Ag3In2Ge (P6/mmm)

Ag3In2Ge was derived from Ni3In2Sn (P6/mmm; itself a constructed crystal) by replacing Sn by Ge, then replacing Ni by Ag.

We optimised the atoms and lattice with plane-wave r2SCAN in our DFT code, keeping the symmetry. For comparison we relaxed it with the hybrid HSE06 (our DFT code), PBEsol (our DFT code) and the machine-learned potential MACE-MPA-0.

Computing times, on virtual CPUs of a shared Intel Xeon server
Method | k-points | One run
r2SCAN (our DFT code) | 8×8×8 | 89 s on 1 CPU
PBEsol (our DFT code) | 8×8×8 | 53 s on 1 CPU
OFR2 (VASP) | 8×8×8 | not given
r2SCAN (our DFT code, second run) | 8×8×8 | 47 s on 1 CPU
HISS (our DFT code) | 7×7×7 | 90 s on 6 CPUs
HSE06 (our DFT code) | 7×7×7 | 47 s on 6 CPUs
MACE-MPA-0 | n/a | under 1 s on 1 CPU
One run is the wall time to compute the 6-atom cell from scratch, at fixed geometry with those k-points, plus any analysis of its bands, orbitals and charges, which differs between methods.

HSE06 tends to make a metal's bands too wide and its moments too large, so a GGA is often nearer to measurement. The density of states is a broadened average over interpolated bands, and can be 20% or more from the value at the Fermi level itself.

Hexagonal, P6/mmm (No. 191), with a = 5.629 Å, c = 4.842 Å
Ag 3f (0, 1/2, 0)
In 2d (1/3, 2/3, 1/2)
Ge 1a (0, 0, 0)

Property | Method and value
Formation energy (eV/atom) | r2SCAN gives 0.169, HSE06 gives 0.166, PBEsol gives 0.132, MACE-MPA-0 gives 0.136
Volume per atom (Å³) | r2SCAN gives 22.15, HSE06 gives 22.41, PBEsol gives 21.51, MACE-MPA-0 gives 23.01
Bulk modulus (GPa) | HSE06 gives 64, PBEsol gives 75, MACE-MPA-0 gives 51
Density of states at E_F (states/eV per atom) | r2SCAN gives 0.43, HSE06 gives 0.38, PBEsol gives 0.44
Highest phonon at Γ (cm⁻¹) | r2SCAN gives 199, PBEsol gives 207, MACE-MPA-0 gives 183

It has no band gap in r2SCAN. It has none in HISS or HSE06 either.

At 0 K, r2SCAN finds it unstable, with imaginary vibration at the zone centre (down to 40i cm⁻¹). In r2SCAN it is unstable against its elements.